Relaxed structures: Pm-3m AuZn(110) on P4/mmm CoPt(100)

2 cells of AuZn(110) on 3 of CoPt(100), with [1-10] along [011]; the film is strained by +4.2% and +2.4% in the plane and −3.2% along its normal. The learned potential PET-MAD placed the film on the substrate, for up to three pairs of terminations. DFT then relaxed up to 6 Å on each side of the interface, with the rest of the substrate held and the rest of the film rigid, and the same atoms of each slab alone.

The interface (12 Au, 15 Co, 15 Pt and 12 Zn atoms), relaxed in r2SCAN+rVV10:
54
Lattice="2.6719 3.7112 0 -5.3438 3.7112 0 0 0 38.4" pbc="T T F"
Pt -1.336 1.856 6.996
Pt 1.336 1.856 6.996
Pt -1.336 5.567 6.996
Co 0 0 8.332
Co -2.672 3.711 8.332
Co 0 3.711 8.332
Pt -1.336 1.856 9.668
Pt 1.336 1.856 9.668
Pt -1.336 5.567 9.668
Co 0 0 11.004
Co -2.672 3.711 11.004
Co 0 3.711 11.004
Pt -1.336 1.856 12.34
Pt 1.336 1.856 12.34
Pt -1.336 5.567 12.34
Co 0 0 13.676
Co -2.672 3.711 13.676
Co 0 3.711 13.676
Pt -1.335 1.855 15.012
Pt -4.007 5.566 15.011
Pt -1.335 5.573 15.015
Co -2.667 3.709 16.311
Co 0.021 3.716 16.318
Co 2.665 3.711 16.296
Pt -1.321 1.873 17.701
Pt -4.002 5.555 17.696
Pt -1.33 5.554 17.697
Co -0.001 0.005 18.834
Co -2.686 3.698 18.928
Co 0.021 3.732 18.903
Zn -1.26 2.111 20.366
Au -1.354 5.43 20.543
Zn -4.061 4.446 20.817
Au 1.352 3.291 21.077
Au -2.406 3.437 22.561
Au -0.047 1.608 22.931
Zn -0.028 4.517 22.885
Zn -2.363 6.219 22.928
Zn -4.037 4.152 24.92
Zn -1.51 2.323 24.988
Au 1.294 3.266 24.967
Au -1.467 5.031 25.068
Au -0.067 1.417 27.124
Au -2.739 3.272 27.124
Zn -0.067 4.2 27.124
Zn -2.739 6.056 27.124
Au 1.271 3.272 29.231
Au -1.401 5.128 29.231
Zn -1.407 2.345 29.262
Zn -4.079 4.2 29.262
Au -0.07 1.418 31.354
Au -2.742 3.274 31.354
Zn -0.068 4.199 31.424
Zn -2.74 6.054 31.424

The strained slab of Pm-3m AuZn(110) alone (12 Au and 12 Zn atoms), relaxed in r2SCAN+rVV10:
24
Lattice="2.6719 3.7112 0 -5.3438 3.7112 0 0 0 24" pbc="T T F"
Zn -1.427 2.314 6.644
Zn -4.099 4.17 6.644
Au 1.242 3.24 6.706
Au -1.43 5.095 6.706
Au -0.093 1.383 8.838
Au -2.765 3.239 8.838
Zn -0.092 4.169 8.794
Zn -2.764 6.024 8.794
Au 1.244 3.238 10.929
Au -1.428 5.094 10.929
Zn -1.428 2.313 10.951
Zn -4.099 4.168 10.951
Au -0.091 1.383 13.057
Au -2.763 3.238 13.057
Zn -0.091 4.166 13.057
Zn -2.763 6.021 13.057
Zn -1.431 2.311 15.195
Au 1.247 3.238 15.164
Zn -4.102 4.166 15.195
Au -1.425 5.093 15.164
Au -0.094 1.384 17.287
Au -2.766 3.24 17.287
Zn -0.092 4.165 17.356
Zn -2.764 6.02 17.356

The interface (12 Au, 15 Co, 15 Pt and 12 Zn atoms), relaxed in r2SCAN+rVV10:
54
Lattice="2.6719 3.7112 0 -5.3438 3.7112 0 0 0 38.4" pbc="T T F"
Co 0 0 6.883
Co -2.672 3.711 6.883
Co 0 3.711 6.883
Pt -1.336 1.856 8.22
Pt 1.336 1.856 8.22
Pt -1.336 5.567 8.22
Co 0 0 9.555
Co -2.672 3.711 9.555
Co 0 3.711 9.555
Pt -1.336 1.856 10.891
Pt 1.336 1.856 10.891
Pt -1.336 5.567 10.891
Co 0 0 12.227
Co -2.672 3.711 12.227
Co 0 3.711 12.227
Pt -1.336 1.856 13.563
Pt 1.336 1.856 13.563
Pt -1.336 5.567 13.563
Co 0.001 0.001 14.904
Co -2.671 3.712 14.897
Co -0.003 3.713 14.905
Pt -1.337 1.858 16.228
Pt 1.328 1.862 16.22
Pt -1.339 5.566 16.22
Co 0 0.002 17.533
Co -2.705 3.706 17.505
Co 0.029 3.722 17.551
Pt -1.336 1.905 18.913
Pt -3.998 5.549 18.883
Pt -1.341 5.529 18.884
Zn -2.761 3.586 20.292
Au 0.006 3.9 20.738
Zn 0.012 1.215 20.945
Au -2.654 6.08 21.226
Au -1.538 2.264 22.755
Au -3.929 4.043 23.033
Zn -1.253 4.898 23.006
Zn 1.103 3.174 23.061
Zn -0.176 1.19 25.022
Zn -2.743 2.985 25.125
Au -2.791 5.822 25.093
Au -0.133 3.933 25.215
Au -1.495 2.033 27.258
Zn 1.177 2.96 27.258
Au -4.167 3.888 27.258
Zn -1.495 4.816 27.258
Zn -0.162 1.105 29.395
Zn -2.834 2.961 29.395
Au -0.157 3.888 29.365
Au -2.828 5.744 29.365
Au -1.498 2.035 31.488
Au -4.17 3.89 31.488
Zn 1.176 2.959 31.557
Zn -1.496 4.815 31.557
